Relaxed surfaces of Sc4SbS3 (P63/mmc)

Miller indices refer to the conventional cell with roughly a = 3.8 Å, c = 25.4 Å. A slab's termination, or an adsorbate's site, needn't be the most stable one. Unless it was free, the lattice is the bulk crystal's, which may come from another functional.

A (10-16) slab with OH added as an adsorbate (1 H, 1 O, 36 S, 12 Sb and 48 Sc atoms), relaxed in RPBE with the first 58 atoms held:
98
Lattice="7.6092 0 0 0 32.2994 0 0 0 22.0402" pbc="T T F"
S 1.902 17.041 6.233
S 5.707 17.041 6.233
Sb 1.902 28.638 6.395
Sb 5.707 28.638 6.395
S 1.902 0.408 6.886
S 5.707 0.408 6.886
Sc 0 22.784 6.889
Sc 3.805 22.784 6.889
Sb 1.902 11.837 7
Sb 5.707 11.837 7
Sc 0 30.875 7.006
Sc 3.805 30.875 7.006
S 1.902 4.038 7.094
S 5.707 4.038 7.094
Sc 1.902 14.75 7.164
Sc 5.707 14.75 7.164
S 0 20.3 7.234
S 3.805 20.3 7.234
Sc 0 2.201 7.333
Sc 3.805 2.201 7.333
S 1.902 7.7 7.319
S 5.707 7.7 7.319
Sc 1.902 25.742 7.29
Sc 5.707 25.742 7.29
Sc 0 9.55 7.441
Sc 3.805 9.55 7.441
Sc 0 5.825 7.567
Sc 3.805 5.825 7.567
Sc 0 17.723 7.819
Sc 3.805 17.723 7.819
S 1.902 23.341 8.477
S 5.707 23.341 8.477
S 0 15.162 8.745
S 3.805 15.162 8.745
Sc 1.902 20.76 9.011
Sc 5.707 20.76 9.011
Sc 0 12.534 9.337
Sc 3.805 12.534 9.337
Sb 0 26.629 9.289
Sb 3.805 26.629 9.289
Sc 1.902 28.869 9.445
Sc 5.707 28.869 9.445
S 0 30.664 9.496
S 3.805 30.664 9.496
Sc 1.902 0.151 9.666
Sc 5.707 0.151 9.666
S 0 2.033 9.77
S 3.805 2.033 9.77
S 1.902 18.182 9.77
S 5.707 18.182 9.77
Sc 1.902 3.915 9.874
Sc 5.707 3.915 9.874
S 0 5.701 10.044
S 3.805 5.701 10.044
Sc 1.902 7.496 10.095
Sc 5.707 7.496 10.095
Sc 0 23.831 10.203
Sc 3.805 23.831 10.203
Sb 3.829 9.735 10.242
Sb 7.585 9.735 10.242
Sc 1.902 15.604 10.496
Sc 5.707 15.584 10.552
S 0 21.202 10.794
S 3.805 21.202 10.794
S 1.902 12.983 11.035
S 5.707 13.052 11.206
Sc 0.007 18.643 11.721
Sc 3.798 18.643 11.721
Sc 0 30.542 11.974
Sc 3.804 30.542 11.974
Sc 0 26.818 12.096
Sc 3.804 26.818 12.096
Sc 0.001 1.862 12.205
Sc 3.804 1.862 12.205
Sc 1.902 10.543 12.187
S 1.902 28.663 12.219
S 5.707 28.663 12.22
Sc 5.707 10.633 12.273
S 0.001 16.076 12.284
S 3.803 16.076 12.283
S 1.902 0.027 12.444
S 5.707 0.027 12.445
Sc 1.902 21.622 12.373
Sc 5.707 21.617 12.375
Sc 3.809 5.489 12.536
Sc 7.605 5.489 12.536
Sb 1.902 24.527 12.545
Sb 5.707 24.525 12.545
S 1.902 3.66 12.654
S 5.707 3.658 12.655
Sc 0.195 13.611 12.786
Sc 3.609 13.612 12.786
Sb 1.902 7.719 13.145
Sb 5.707 7.727 13.141
S 1.902 19.33 13.309
S 5.707 19.325 13.302
O 1.902 13.413 14.071
H 1.902 13.339 15.037

A (10-12) slab (18 S, 6 Sb and 24 Sc atoms), relaxed in RPBE with the first 30 atoms held:
48
Lattice="3.8046 0 0 0 26.3789 0 0 0 26.5982" pbc="T T F"
S 0 20.735 10.424
Sb 1.902 17.178 10.64
Sc 1.902 8.964 10.79
Sc 1.902 1.838 11.22
Sc 0 15.028 11.22
S 0 7.272 11.488
Sc 0 25.117 11.554
S 1.902 13.346 11.92
Sc 1.902 21.879 11.853
Sc 1.902 5.589 12.188
Sc 0 18.779 12.188
Sc 0 11.653 12.618
Sb 0 3.439 12.767
S 1.902 26.261 12.984
S 1.902 9.897 13.299
S 0 23.086 13.299
S 1.902 19.912 13.614
Sb 0 16.355 13.831
Sc 0 8.141 13.98
Sc 0 1.015 14.41
Sc 1.902 14.205 14.41
S 1.902 6.448 14.678
Sc 1.902 24.294 14.745
Sc 0 21.056 15.044
S 0 12.522 15.111
Sc 0 4.766 15.378
Sc 1.902 17.956 15.378
Sc 1.902 10.83 15.808
Sb 1.902 2.616 15.958
S 0 25.438 16.174
Sb 0 18.099 7.127
Sc 1.902 16.007 8.09
S 0 14.153 8.635
Sc 1.902 25.874 8.865
Sc 1.902 19.447 8.987
Sc 1.902 12.492 9.604
S 0 0.858 9.766
S 0 10.621 9.919
S 1.902 23.859 10.182
S 1.902 22.314 16.416
S 0 9.173 16.68
S 0 18.936 16.833
Sc 1.902 7.302 16.994
Sc 1.902 0.347 17.611
Sc 1.902 20.299 17.734
S 0 5.641 17.963
Sc 1.902 3.787 18.508
Sb 0 1.695 19.471

A (10-12) slab (18 S, 6 Sb and 24 Sc atoms), relaxed in RPBE with the first 36 atoms held:
48
Lattice="3.8046 0 0 0 26.3789 0 0 0 26.5982" pbc="T T F"
Sb 0 18.099 5.877
Sc 1.902 16.007 6.84
S 0 14.153 7.385
Sc 1.902 25.874 7.615
Sc 1.902 19.447 7.737
Sc 1.902 12.492 8.354
S 0 0.858 8.516
S 0 10.621 8.669
S 1.902 23.859 8.932
S 0 20.735 9.174
Sb 1.902 17.178 9.39
Sc 1.902 8.964 9.54
Sc 1.902 1.838 9.97
Sc 0 15.028 9.97
S 0 7.272 10.238
Sc 0 25.117 10.304
Sc 1.902 21.879 10.603
S 1.902 13.346 10.67
Sc 1.902 5.589 10.938
Sc 0 18.779 10.938
Sc 0 11.653 11.368
Sb 0 3.439 11.517
S 1.902 26.261 11.734
S 1.902 9.897 12.049
S 0 23.086 12.049
S 1.902 19.912 12.364
Sb 0 16.355 12.581
Sc 0 8.141 12.73
Sc 0 1.015 13.16
Sc 1.902 14.205 13.16
S 1.902 6.448 13.428
Sc 1.902 24.294 13.495
Sc 0 21.056 13.794
S 0 12.522 13.861
Sc 0 4.766 14.128
Sc 1.902 17.956 14.128
Sc 1.902 10.735 14.34
Sb 1.902 2.648 14.642
S 0 25.539 15.023
S 1.902 22.325 15.164
S 0 9.159 15.361
S 0 18.94 15.582
Sc 1.902 7.309 15.729
Sc 1.902 0.441 16.398
Sc 1.902 20.308 16.477
S 0 5.665 16.7
Sc 1.902 3.828 17.219
Sb 0 1.781 18.255

A (10-12) slab with H added as an adsorbate (1 H, 36 S, 12 Sb and 48 Sc atoms), relaxed in RPBE with the first 72 atoms held:
97
Lattice="7.6092 0 0 0 26.3789 0 0 0 26.5982" pbc="T T F"
Sb 0 18.099 5.877
Sb 3.805 18.099 5.877
Sc 1.902 16.007 6.84
Sc 5.707 16.007 6.84
S 0 14.153 7.385
S 3.805 14.153 7.385
Sc 1.902 25.874 7.615
Sc 5.707 25.874 7.615
Sc 1.902 19.447 7.737
Sc 5.707 19.447 7.737
Sc 1.902 12.492 8.354
Sc 5.707 12.492 8.354
S 0 0.858 8.516
S 3.805 0.858 8.516
S 0 10.621 8.669
S 3.805 10.621 8.669
S 1.902 23.859 8.932
S 5.707 23.859 8.932
S 0 20.735 9.174
S 3.805 20.735 9.174
Sb 1.902 17.178 9.39
Sb 5.707 17.178 9.39
Sc 1.902 8.964 9.54
Sc 5.707 8.964 9.54
Sc 1.902 1.838 9.97
Sc 5.707 1.838 9.97
Sc 0 15.028 9.97
Sc 3.805 15.028 9.97
S 0 7.272 10.238
S 3.805 7.272 10.238
Sc 0 25.117 10.304
Sc 3.805 25.117 10.304
Sc 1.902 21.879 10.603
Sc 5.707 21.879 10.603
S 1.902 13.346 10.67
S 5.707 13.346 10.67
Sc 1.902 5.589 10.938
Sc 5.707 5.589 10.938
Sc 0 18.779 10.938
Sc 3.805 18.779 10.938
Sc 0 11.653 11.368
Sc 3.805 11.653 11.368
Sb 0 3.439 11.517
Sb 3.805 3.439 11.517
S 1.902 26.261 11.734
S 5.707 26.261 11.734
S 1.902 9.897 12.049
S 5.707 9.897 12.049
S 0 23.086 12.049
S 3.805 23.086 12.049
S 1.902 19.912 12.364
S 5.707 19.912 12.364
Sb 0 16.355 12.581
Sb 3.805 16.355 12.581
Sc 0 8.141 12.73
Sc 3.805 8.141 12.73
Sc 0 1.015 13.16
Sc 3.805 1.015 13.16
Sc 1.902 14.205 13.16
Sc 5.707 14.205 13.16
S 1.902 6.448 13.428
S 5.707 6.448 13.428
Sc 1.902 24.294 13.495
Sc 5.707 24.294 13.495
Sc 0 21.056 13.794
Sc 3.805 21.056 13.794
S 0 12.522 13.861
S 3.805 12.522 13.861
Sc 0 4.766 14.128
Sc 3.805 4.766 14.128
Sc 1.902 17.956 14.128
Sc 5.707 17.956 14.128
Sc 1.904 10.736 14.34
Sc 5.705 10.736 14.34
Sb 1.902 2.646 14.644
Sb 5.707 2.646 14.645
S 0 25.535 15.028
S 3.804 25.536 15.026
S 1.898 22.316 15.153
S 5.711 22.316 15.153
S 0 9.159 15.362
S 3.805 9.158 15.365
S 3.805 18.838 15.478
Sc 1.903 7.306 15.729
Sc 5.706 7.306 15.729
S 0 19.091 15.732
Sc 1.902 0.438 16.395
Sc 5.707 0.438 16.395
Sc 2.181 20.33 16.521
Sc 5.43 20.33 16.52
S 0 5.663 16.7
S 3.804 5.663 16.7
Sc 1.902 3.833 17.215
Sc 5.707 3.833 17.215
H 3.806 20.641 17.772
Sb 0 1.778 18.269
Sb 3.804 1.778 18.269

A (10-12) slab with H added as an adsorbate (1 H, 36 S, 12 Sb and 48 Sc atoms), relaxed in RPBE with the first 72 atoms held:
97
Lattice="7.6092 0 0 0 26.3789 0 0 0 26.5982" pbc="T T F"
Sb 0 18.099 5.877
Sb 3.805 18.099 5.877
Sc 1.902 16.007 6.84
Sc 5.707 16.007 6.84
S 0 14.153 7.385
S 3.805 14.153 7.385
Sc 1.902 25.874 7.615
Sc 5.707 25.874 7.615
Sc 1.902 19.447 7.737
Sc 5.707 19.447 7.737
Sc 1.902 12.492 8.354
Sc 5.707 12.492 8.354
S 0 0.858 8.516
S 3.805 0.858 8.516
S 0 10.621 8.669
S 3.805 10.621 8.669
S 1.902 23.859 8.932
S 5.707 23.859 8.932
S 0 20.735 9.174
S 3.805 20.735 9.174
Sb 1.902 17.178 9.39
Sb 5.707 17.178 9.39
Sc 1.902 8.964 9.54
Sc 5.707 8.964 9.54
Sc 1.902 1.838 9.97
Sc 5.707 1.838 9.97
Sc 0 15.028 9.97
Sc 3.805 15.028 9.97
S 0 7.272 10.238
S 3.805 7.272 10.238
Sc 0 25.117 10.304
Sc 3.805 25.117 10.304
Sc 1.902 21.879 10.603
Sc 5.707 21.879 10.603
S 1.902 13.346 10.67
S 5.707 13.346 10.67
Sc 1.902 5.589 10.938
Sc 5.707 5.589 10.938
Sc 0 18.779 10.938
Sc 3.805 18.779 10.938
Sc 0 11.653 11.368
Sc 3.805 11.653 11.368
Sb 0 3.439 11.517
Sb 3.805 3.439 11.517
S 1.902 26.261 11.734
S 5.707 26.261 11.734
S 1.902 9.897 12.049
S 5.707 9.897 12.049
S 0 23.086 12.049
S 3.805 23.086 12.049
S 1.902 19.912 12.364
S 5.707 19.912 12.364
Sb 0 16.355 12.581
Sb 3.805 16.355 12.581
Sc 0 8.141 12.73
Sc 3.805 8.141 12.73
Sc 0 1.015 13.16
Sc 3.805 1.015 13.16
Sc 1.902 14.205 13.16
Sc 5.707 14.205 13.16
S 1.902 6.448 13.428
S 5.707 6.448 13.428
Sc 1.902 24.294 13.495
Sc 5.707 24.294 13.495
Sc 0 21.056 13.794
Sc 3.805 21.056 13.794
S 0 12.522 13.861
S 3.805 12.522 13.861
Sc 0 4.766 14.128
Sc 3.805 4.766 14.128
Sc 1.902 17.956 14.128
Sc 5.707 17.956 14.128
Sc 1.902 10.735 14.341
Sc 5.707 10.735 14.341
Sb 1.902 2.648 14.643
Sb 5.707 2.649 14.642
S 0.001 25.536 15.027
S 3.803 25.536 15.027
S 1.902 22.294 15.146
S 5.707 22.322 15.167
S 0 9.159 15.361
S 3.805 9.159 15.361
S 0.004 18.948 15.589
S 3.801 18.948 15.589
Sc 1.902 7.309 15.728
Sc 5.707 7.309 15.728
Sc 1.902 0.44 16.4
Sc 5.707 0.442 16.398
Sc 5.707 20.289 16.441
Sc 1.902 20.299 16.573
S 0 5.667 16.698
S 3.805 5.667 16.698
Sc 1.902 3.835 17.213
Sc 5.707 3.836 17.213
Sb -0.001 1.784 18.263
Sb 3.805 1.784 18.263
H 1.902 20.5 18.446

A (10-12) slab with OH added as an adsorbate (1 H, 1 O, 36 S, 12 Sb and 48 Sc atoms), relaxed in RPBE with the first 72 atoms held:
98
Lattice="7.6092 0 0 0 26.3789 0 0 0 26.5982" pbc="T T F"
Sb 0 18.099 5.877
Sb 3.805 18.099 5.877
Sc 1.902 16.007 6.84
Sc 5.707 16.007 6.84
S 0 14.153 7.385
S 3.805 14.153 7.385
Sc 1.902 25.874 7.615
Sc 5.707 25.874 7.615
Sc 1.902 19.447 7.737
Sc 5.707 19.447 7.737
Sc 1.902 12.492 8.354
Sc 5.707 12.492 8.354
S 0 0.858 8.516
S 3.805 0.858 8.516
S 0 10.621 8.669
S 3.805 10.621 8.669
S 1.902 23.859 8.932
S 5.707 23.859 8.932
S 0 20.735 9.174
S 3.805 20.735 9.174
Sb 1.902 17.178 9.39
Sb 5.707 17.178 9.39
Sc 1.902 8.964 9.54
Sc 5.707 8.964 9.54
Sc 1.902 1.838 9.97
Sc 5.707 1.838 9.97
Sc 0 15.028 9.97
Sc 3.805 15.028 9.97
S 0 7.272 10.238
S 3.805 7.272 10.238
Sc 0 25.117 10.304
Sc 3.805 25.117 10.304
Sc 1.902 21.879 10.603
Sc 5.707 21.879 10.603
S 1.902 13.346 10.67
S 5.707 13.346 10.67
Sc 1.902 5.589 10.938
Sc 5.707 5.589 10.938
Sc 0 18.779 10.938
Sc 3.805 18.779 10.938
Sc 0 11.653 11.368
Sc 3.805 11.653 11.368
Sb 0 3.439 11.517
Sb 3.805 3.439 11.517
S 1.902 26.261 11.734
S 5.707 26.261 11.734
S 1.902 9.897 12.049
S 5.707 9.897 12.049
S 0 23.086 12.049
S 3.805 23.086 12.049
S 1.902 19.912 12.364
S 5.707 19.912 12.364
Sb 0 16.355 12.581
Sb 3.805 16.355 12.581
Sc 0 8.141 12.73
Sc 3.805 8.141 12.73
Sc 0 1.015 13.16
Sc 3.805 1.015 13.16
Sc 1.902 14.205 13.16
Sc 5.707 14.205 13.16
S 1.902 6.448 13.428
S 5.707 6.448 13.428
Sc 1.902 24.294 13.495
Sc 5.707 24.294 13.495
Sc 0 21.056 13.794
Sc 3.805 21.056 13.794
S 0 12.522 13.861
S 3.805 12.522 13.861
Sc 0 4.766 14.128
Sc 3.805 4.766 14.128
Sc 1.902 17.956 14.128
Sc 5.707 17.956 14.128
Sc 1.9 10.735 14.34
Sc 5.709 10.735 14.34
Sb 1.902 2.648 14.639
Sb 5.707 2.648 14.639
S 0 25.535 15.028
S 3.805 25.536 15.029
S 1.912 22.312 15.155
S 5.697 22.312 15.155
S 0 9.158 15.366
S 3.805 9.158 15.363
S 0 18.845 15.47
Sc 1.902 7.305 15.729
Sc 5.708 7.305 15.729
S 3.805 19.09 15.74
Sc 1.903 0.445 16.39
Sc 5.706 0.445 16.39
Sc 1.613 20.338 16.54
Sc 5.997 20.338 16.54
S 0 5.662 16.701
S 3.805 5.663 16.701
Sc 1.902 3.833 17.209
Sc 5.707 3.833 17.209
O 0 20.732 17.925
Sb 0 1.776 18.27
Sb 3.805 1.777 18.272
H 0 21.453 18.573

A (10-12) slab (36 S, 12 Sb and 48 Sc atoms), relaxed in RPBE with the first 72 atoms held:
96
Lattice="7.6092 0 0 0 26.3789 0 0 0 26.5982" pbc="T T F"
Sb 0 18.099 5.877
Sb 3.805 18.099 5.877
Sc 1.902 16.007 6.84
Sc 5.707 16.007 6.84
S 0 14.153 7.385
S 3.805 14.153 7.385
Sc 1.902 25.874 7.615
Sc 5.707 25.874 7.615
Sc 1.902 19.447 7.737
Sc 5.707 19.447 7.737
Sc 1.902 12.492 8.354
Sc 5.707 12.492 8.354
S 0 0.858 8.516
S 3.805 0.858 8.516
S 0 10.621 8.669
S 3.805 10.621 8.669
S 1.902 23.859 8.932
S 5.707 23.859 8.932
S 0 20.735 9.174
S 3.805 20.735 9.174
Sb 1.902 17.178 9.39
Sb 5.707 17.178 9.39
Sc 1.902 8.964 9.54
Sc 5.707 8.964 9.54
Sc 1.902 1.838 9.97
Sc 5.707 1.838 9.97
Sc 0 15.028 9.97
Sc 3.805 15.028 9.97
S 0 7.272 10.238
S 3.805 7.272 10.238
Sc 0 25.117 10.304
Sc 3.805 25.117 10.304
Sc 1.902 21.879 10.603
Sc 5.707 21.879 10.603
S 1.902 13.346 10.67
S 5.707 13.346 10.67
Sc 1.902 5.589 10.938
Sc 5.707 5.589 10.938
Sc 0 18.779 10.938
Sc 3.805 18.779 10.938
Sc 0 11.653 11.368
Sc 3.805 11.653 11.368
Sb 0 3.439 11.517
Sb 3.805 3.439 11.517
S 1.902 26.261 11.734
S 5.707 26.261 11.734
S 1.902 9.897 12.049
S 5.707 9.897 12.049
S 0 23.086 12.049
S 3.805 23.086 12.049
S 1.902 19.912 12.364
S 5.707 19.912 12.364
Sb 0 16.355 12.581
Sb 3.805 16.355 12.581
Sc 0 8.141 12.73
Sc 3.805 8.141 12.73
Sc 0 1.015 13.16
Sc 3.805 1.015 13.16
Sc 1.902 14.205 13.16
Sc 5.707 14.205 13.16
S 1.902 6.448 13.428
S 5.707 6.448 13.428
Sc 1.902 24.294 13.495
Sc 5.707 24.294 13.495
Sc 0 21.056 13.794
Sc 3.805 21.056 13.794
S 0 12.522 13.861
S 3.805 12.522 13.861
Sc 0 4.766 14.128
Sc 3.805 4.766 14.128
Sc 1.902 17.956 14.128
Sc 5.707 17.956 14.128
Sc 1.903 10.735 14.341
Sc 5.706 10.735 14.341
Sb 1.902 2.646 14.642
Sb 5.707 2.646 14.642
S 0 25.539 15.029
S 3.805 25.539 15.025
S 1.898 22.325 15.161
S 5.711 22.325 15.161
S 0 9.159 15.362
S 3.805 9.158 15.363
S 3.805 18.881 15.543
S 0 18.998 15.639
Sc 1.902 7.308 15.729
Sc 5.707 7.308 15.729
Sc 1.903 0.44 16.396
Sc 5.706 0.44 16.395
Sc 2.011 20.309 16.475
Sc 5.599 20.308 16.474
S 0 5.664 16.699
S 3.805 5.666 16.7
Sc 1.902 3.836 17.212
Sc 5.707 3.836 17.211
Sb 0 1.78 18.265
Sb 3.805 1.782 18.267

A (0001) slab (12 S, 4 Sb and 16 Sc atoms), relaxed in r2SCAN with the first 22 atoms held:
32
Lattice="3.768 0 0 0 6.5264 0 0 0 40.0954" pbc="T T F"
S 1.884 1.088 11.91
S 0 4.351 11.91
Sc 0 0 13.351
Sc 1.884 3.263 13.351
Sb 0 2.175 15.253
Sb 1.884 5.439 15.253
Sc 0 0 17.155
Sc 1.884 3.263 17.155
S 1.884 1.088 18.595
S 0 4.351 18.595
Sc 0 2.175 20.048
Sc 1.884 5.439 20.048
S 0 0 21.552
S 1.884 3.263 21.552
Sc 1.884 1.088 23.056
Sc 0 4.351 23.056
S 0 2.175 24.508
S 1.884 5.439 24.508
Sc 0 0 25.949
Sc 1.884 3.263 25.949
Sb 1.884 1.088 27.851
Sb 0 4.351 27.851
Sc 1.884 1.153 7.869
S 0 6.5 8.938
S 1.884 3.285 8.959
Sc 0 2.201 10.438
Sc 1.884 5.423 10.42
Sc 0 0.003 29.797
Sc 1.884 3.233 29.751
S 0 2.177 31.213
S 1.884 5.454 31.225
Sc 0 4.279 32.376

A (10-18) slab (30 S, 10 Sb and 40 Sc atoms), relaxed in r2SCAN with the first 30 atoms held:
80
Lattice="3.768 0 0 0 36.281 0 0 0 26.9861" pbc="T T F"
Sc 1.884 10.576 11.554
Sc 0 24.279 11.655
S 0 12.367 11.843
Sb 1.884 35.177 11.982
Sc 1.884 14.15 12.125
S 0 21.705 12.121
Sc 1.884 32.29 12.125
Sc 0 0.999 12.595
Sc 0 19.139 12.595
S 1.884 29.725 12.599
Sb 0 16.253 12.738
S 1.884 2.782 12.877
Sc 1.884 27.151 13.065
Sc 0 4.573 13.166
S 1.884 6.4 13.493
S 1.884 24.541 13.493
Sc 0 8.228 13.82
Sc 1.884 21.931 13.922
S 1.884 10.019 14.109
Sb 0 32.829 14.248
Sc 0 11.802 14.391
S 1.884 19.357 14.387
Sc 0 29.942 14.391
Sc 1.884 16.791 14.862
S 0 27.377 14.865
Sc 1.884 34.932 14.862
Sb 1.884 13.905 15.004
S 0 0.434 15.143
Sc 0 24.803 15.331
Sc 1.884 2.225 15.432
Sb 1.884 3.585 7.196
Sc 1.884 0.661 7.764
S 1.884 34.305 8.046
Sc 0 5.685 8.126
S 1.884 7.482 8.253
Sc 1.884 31.737 8.826
Sc 0 9.188 8.884
S 1.884 11.052 8.864
S 1.884 29.129 8.938
Sc 0 12.823 9.44
S 1.884 14.718 9.488
Sb 0 1.214 9.707
S 1.884 24.094 9.834
Sc 1.884 26.664 9.766
Sc 0 34.551 9.818
Sc 0 16.533 9.983
Sc 1.884 3.35 10.201
Sb 1.884 18.818 10.159
S 0 32.036 10.397
Sc 1.884 21.65 10.526
S 0 5.111 10.608
Sc 0 29.476 10.721
Sc 1.884 6.912 10.863
S 0 8.72 11.306
S 0 26.897 11.315
S 0 4.081 15.68
S 0 22.185 15.671
Sc 1.884 5.889 16.123
Sc 0 19.606 16.265
S 0 7.69 16.378
Sc 1.884 27.431 16.461
S 0 17.046 16.589
Sc 1.884 9.451 16.785
Sb 1.884 30.264 16.827
Sc 0 32.549 17.003
Sc 0 14.531 17.168
Sc 1.884 22.418 17.22
S 1.884 24.988 17.152
Sb 0 11.587 17.279
S 1.884 34.364 17.498
Sc 0 36.259 17.546
S 1.884 19.953 18.048
S 1.884 1.749 18.122
Sc 0 3.613 18.102
Sc 1.884 17.345 18.16
S 1.884 5.319 18.733
Sc 0 7.116 18.86
S 1.884 14.777 18.94
Sc 1.884 12.14 19.222
Sb 1.884 9.215 19.79

A (10-14) slab (24 S, 8 Sb and 32 Sc atoms), relaxed in r2SCAN:
64
Lattice="3.768 0 0 0 28.3758 0 0 0 28.5991" pbc="T T F"
S 0 1.061 7.464
Sb 0 18.842 8.698
Sc 1.884 2.002 8.854
Sc 0 27.507 9.036
Sc 1.884 16.688 9.266
S 0 14.81 9.478
S 0 11.215 10.008
S 0 25.153 9.97
Sc 1.884 13.042 10.09
S 1.884 -0.001 10.395
Sb 0 3.685 10.431
S 0 7.655 10.386
Sc 1.884 9.461 10.527
Sc 1.884 19.832 10.698
Sc 1.884 5.896 10.755
Sc 0 23.076 11.388
Sc 1.884 26.081 11.558
Sc 0 0.884 11.871
Sb 1.884 17.267 12.005
Sc 0 15.066 12.145
S 0 20.662 12.385
S 1.884 13.346 12.558
Sc 0 11.573 12.7
S 1.884 23.843 12.918
S 1.884 9.726 12.974
Sc 0 7.864 13.056
S 0 26.983 13.2
S 1.884 6.055 13.266
Sc 0 4.268 13.471
Sb 1.884 2.109 13.639
Sc 0 18.456 13.803
Sc 1.884 21.493 14.064
Sc 0 24.751 14.535
Sc 1.884 27.788 14.796
Sb 0 15.759 14.96
Sc 1.884 13.6 15.129
S 0 11.813 15.333
S 1.884 19.261 15.399
Sc 1.884 10.004 15.543
S 0 8.142 15.625
S 0 22.401 15.681
Sc 1.884 6.295 15.899
S 0 4.522 16.042
S 1.884 25.582 16.214
Sc 1.884 2.802 16.454
Sb 0 0.601 16.595
Sc 1.884 16.984 16.728
Sc 0 20.163 17.041
Sc 1.884 23.168 17.211
Sc 0 11.972 17.844
Sc 0 26.412 17.901
Sc 0 8.407 18.073
S 1.884 10.214 18.213
Sb 1.884 14.183 18.168
S 0 17.869 18.204
Sc 0 4.827 18.509
S 1.884 6.653 18.592
S 1.884 21.091 18.629
S 1.884 3.058 19.121
Sc 0 1.18 19.333
Sc 1.884 18.737 19.563
Sc 0 15.866 19.745
Sb 1.884 27.402 19.901
S 1.884 16.808 21.135

A (10-14) slab (24 S, 8 Sb and 32 Sc atoms), relaxed in r2SCAN:
64
Lattice="3.768 0 0 0 28.3758 0 0 0 27.6376" pbc="T T F"
Sc 0 18.371 7.802
Sb 0 15.662 8.227
Sc 0 24.302 8.511
Sc 1.884 13.525 8.896
S 0 11.738 9.053
S 1.884 19.149 9.181
S 0 8.211 9.531
S 0 22.139 9.51
Sc 1.884 10.018 9.662
S 1.884 25.408 9.71
S 0 4.692 9.926
Sb 0 0.734 9.957
Sc 1.884 6.502 10.052
Sc 1.884 2.925 10.25
Sc 1.884 16.804 10.337
Sc 0 19.935 10.8
Sc 1.884 23.08 11.065
Sc 0 26.349 11.204
Sb 1.884 14.22 11.577
Sc 0 12.03 11.735
S 0 17.615 12.013
S 1.884 10.322 12.136
Sc 0 8.549 12.23
S 1.884 20.813 12.428
S 1.884 6.729 12.483
Sc 0 4.92 12.619
S 0 24.04 12.635
S 1.884 3.092 12.769
Sc 0 1.269 12.925
Sb 1.884 27.484 13.074
Sc 0 15.42 13.395
Sc 1.884 18.443 13.655
Sc 0 21.797 13.983
Sc 1.884 24.82 14.242
Sb 0 12.755 14.564
Sc 1.884 10.595 14.713
S 0 8.771 14.869
Sc 1.884 6.944 15.018
S 1.884 16.2 15.003
S 0 5.135 15.154
S 0 19.427 15.209
Sc 1.884 3.314 15.408
S 0 1.542 15.502
S 1.884 22.625 15.624
Sc 1.884 28.209 15.902
Sb 0 26.019 16.061
Sc 1.884 13.89 16.434
Sc 0 17.16 16.573
Sc 1.884 20.304 16.838
Sc 0 23.435 17.301
Sc 0 8.939 17.387
Sc 0 5.362 17.586
S 1.884 7.172 17.712
Sb 1.884 11.13 17.68
S 0 14.832 17.928
Sc 0 1.846 17.976
S 1.884 3.653 18.107
S 1.884 18.1 18.128
S 0 21.091 18.457
S 1.884 0.126 18.584
Sc 0 26.714 18.742
Sc 1.884 15.938 19.127
Sb 1.884 24.577 19.41
Sc 1.884 21.869 19.835

A (10-17) slab (30 S, 10 Sb and 40 Sc atoms), relaxed in r2SCAN with the first 28 atoms held:
80
Lattice="3.768 0 0 1.884 34.0086 0 0 0 26.7863" pbc="T T F"
Sc 1.884 15.562 11.281
S 3.768 17.368 11.45
Sc 1.884 19.166 11.612
Sc 3.768 24.176 11.749
Sc 1.884 32.201 11.684
Sb 3.768 21.306 12.084
S 1.884 29.625 12.285
Sb 1.884 3.936 12.487
Sc 1.884 1.066 12.821
Sc 1.884 27.05 12.887
Sc 3.768 6.076 12.958
S 1.884 7.873 13.12
Sc 3.768 9.68 13.289
S 1.884 11.525 13.494
S 1.884 24.512 13.523
S 3.768 32.546 13.465
Sc 3.768 13.37 13.698
S 1.884 15.176 13.868
Sc 3.768 16.974 14.03
Sc 3.768 30.009 14.101
Sc 1.884 21.984 14.167
Sb 1.884 19.114 14.501
S 3.768 27.433 14.703
Sb 3.768 1.744 14.904
Sc 1.884 32.883 15.238
Sc 3.768 24.858 15.304
Sc 1.884 3.884 15.376
S 3.768 5.682 15.537
Sb 1.884 8.372 7.381
S 1.884 33.655 7.504
Sc 1.884 5.535 8.143
Sc 3.768 10.507 8.191
S 1.884 12.297 8.193
Sc 1.884 31.375 8.463
S 1.884 2.98 8.603
S 1.884 15.876 8.565
Sc 3.768 14.03 8.715
S 1.884 28.838 8.66
S 1.884 19.556 8.946
Sc 3.768 17.67 9.023
Sc 1.884 0.33 9.07
Sc 3.768 21.39 9.316
Sb 1.884 23.658 9.351
Sc 1.884 26.482 9.564
S 3.768 31.786 9.988
Sb 3.768 6.166 10.065
Sc 3.768 3.253 10.356
Sc 1.884 8.32 10.401
Sc 3.768 29.179 10.445
S 3.768 10.08 10.705
Sc 1.884 11.881 10.837
S 3.768 0.735 10.985
S 3.768 13.707 11.161
S 3.768 26.695 11.174
Sc 1.884 7.451 15.771
S 3.768 9.331 15.836
S 1.884 30.345 15.817
S 3.768 22.317 15.951
Sc 1.884 11.164 16.159
S 3.768 12.973 16.284
Sc 1.884 27.83 16.545
Sc 1.884 14.745 16.58
Sc 3.768 19.816 16.628
Sb 3.768 16.902 16.926
S 1.884 25.276 17.005
Sc 3.768 30.547 17.424
Sb 3.768 33.382 17.639
Sc 3.768 1.645 17.671
Sc 1.884 22.738 17.679
S 1.884 3.48 18.041
Sc 3.768 5.371 17.969
Sc 3.768 9.023 18.289
S 3.768 28.16 18.31
S 1.884 20.141 18.382
S 1.884 7.166 18.456
Sc 3.768 25.619 18.57
S 1.884 10.762 18.801
Sc 3.768 12.557 18.8
Sc 1.884 17.558 18.839
Sb 1.884 14.703 19.598
